Relaxed surfaces of GeZn3Te5 (P1)

Miller indices refer to the conventional cell with roughly a = 7.3 Å, b = 7.3 Å, c = 6.0 Å, alpha = 65.9°, beta = 65.9°, gamma = 80.4°. A slab's termination, or an adsorbate's site, needn't be the most stable one. Unless it was free, the lattice is the bulk crystal's, which may come from another functional.

A (111) slab (3 Ge, 15 Te and 9 Zn atoms), relaxed in r2SCAN+rVV10 with the first 9 atoms held:
27
Lattice="7.2814 0 0 1.1724 7.2202 0 0 0 28.3742" pbc="T T F"
Te 7.367 4.945 12.173
Zn 5.983 2.719 12.604
Te 3.51 3.253 13.081
Zn 2.379 0.942 13.332
Te 7.255 1.313 14.423
Ge 7.256 6.216 14.43
Te 4.77 6.665 15.23
Zn 3.546 4.277 15.46
Te 1.025 4.611 16.202
Te 2.375 7.179 6.993
Zn 1.174 5.102 7.928
Te 5.918 5.318 7.876
Zn 4.934 3.213 8.847
Ge 1.307 0.98 9.303
Te 2.398 3.351 9.377
Te 6.108 1.401 10.234
Zn 5.954 6.264 10.369
Te 3.469 6.642 11.141
Te 4.939 2.908 17.18
Zn 3.647 0.678 17.732
Te 1.119 1.073 17.986
Zn 1.12 6.032 18.517
Ge 4.776 4.144 19.475
Te 5.998 6.473 19.569
Zn 0.818 2.632 19.96
Te 2.377 4.65 20.413
Te 5.867 2.639 21.227

A (111) slab (6 Ge, 30 Te and 18 Zn atoms), relaxed in r2SCAN+rVV10 with the first 22 atoms held:
54
Lattice="7.3148 0 0 -2.3341 14.3746 0 0 0 29.3878" pbc="T T F"
Zn 1.142 0.241 11.431
Zn -0.025 7.428 11.431
Te 1.068 2.783 12.173
Te -0.099 9.97 12.173
Te 6.145 5.829 13.186
Te 4.978 13.016 13.186
Zn 3.726 6.838 13.618
Zn 2.559 14.026 13.618
Te 5.023 2.178 14.095
Te 3.856 9.366 14.095
Zn 2.561 2.924 14.346
Zn 1.394 10.111 14.346
Te 2.542 5.358 15.436
Ge 0.067 6.143 15.444
Te 1.375 12.546 15.436
Ge -1.1 13.33 15.444
Te 1.279 1.482 16.243
Te 0.112 8.669 16.243
Zn 6.04 2.307 16.473
Zn 4.873 9.494 16.473
Te 5.966 4.849 17.215
Te 4.799 12.036 17.215
Te 1.6 13.446 7.063
Te 1.363 3.995 8.007
Te 0.294 11.249 8.057
Zn 5.261 12.171 8.916
Te 0.204 0.293 8.955
Zn 6.406 4.729 8.961
Te -1.008 7.312 8.952
Zn 4.909 0.39 9.127
Zn 4.071 7.972 9.899
Te 4.863 3.005 10.08
Ge 2.454 3.949 10.288
Te 3.866 10.527 10.339
Ge 1.365 11.257 10.489
Te 2.491 6.483 11.249
Te 1.363 13.756 11.247
Te 4.909 0.747 18.218
Te 3.79 7.936 18.235
Zn 2.462 1.613 18.712
Zn 1.379 8.803 18.738
Te 2.41 4.23 18.945
Te 1.316 11.371 19.011
Zn -0.001 5.107 19.549
Zn -1.121 12.072 19.561
Ge 6.142 1.002 20.507
Te 0.061 7.478 20.549
Te 1.318 0.207 20.588
Zn 4.106 4.105 20.69
Ge 4.7 8.009 20.772
Zn 2.844 11.867 20.979
Te 5.042 10.634 21.439
Te 6.358 3.49 21.504
Te 2.417 14.116 22.217

A (010) slab (2 Ge, 10 Te and 6 Zn atoms), relaxed in r2SCAN+rVV10 with the first 6 atoms held:
18
Lattice="5.9615 0 0 -2.964 6.6509 0 0 0 26.4084" pbc="T T F"
Te 1.661 0.709 11.302
Zn 3.153 5.297 11.918
Te 4.38 3.136 12.592
Te 1.457 6.057 13.816
Zn 0.062 3.908 14.438
Te 1.601 1.834 15.027
Te -1.324 5.939 7.006
Te 4.561 1.858 8.268
Zn 3.376 4.156 8.315
Ge 2.883 0.022 9.105
Te 1.426 4.618 9.931
Zn -0.166 2.47 10.552
Ge 2.994 6.612 15.856
Te -1.499 4.514 16.54
Zn 2.774 2.447 17.337
Te 4.65 0.647 17.989
Zn 0.571 4.961 18.153
Te 1.519 3.066 19.44

A (110) slab (3 Ge, 15 Te and 9 Zn atoms), relaxed in r2SCAN+rVV10 with the first 11 atoms held:
27
Lattice="5.9615 0 0 0.002 9.4579 0 0 0 28.4539" pbc="T T F"
Zn 5.851 5.569 11.832
Te 4.423 1.032 11.92
Te 1.515 7.498 12.813
Te 4.382 4.535 13.691
Ge 5.942 9.447 13.747
Te 1.603 1.892 14.493
Zn 3.155 6.541 14.742
Zn 0.064 3.776 15.542
Te 4.66 8.434 15.765
Zn 2.885 0.814 16.534
Te 1.459 5.735 16.622
Te 4.73 3.17 8.049
Zn 3.07 1.409 8.368
Ge 2.708 4.975 8.801
Te 1.319 9.273 8.961
Te 4.578 6.651 9.827
Zn 0.155 1.99 10.056
Zn 3.057 8.491 10.827
Te 1.756 3.794 11.071
Te 4.548 2.806 17.465
Te 1.252 9.188 18.325
Ge 3.096 4.785 18.45
Zn 0.136 1.825 19.368
Te 4.626 6.528 19.591
Zn 3.307 8.735 19.721
Te 2.04 3.315 20.537
Te 4.023 1.403 21.134
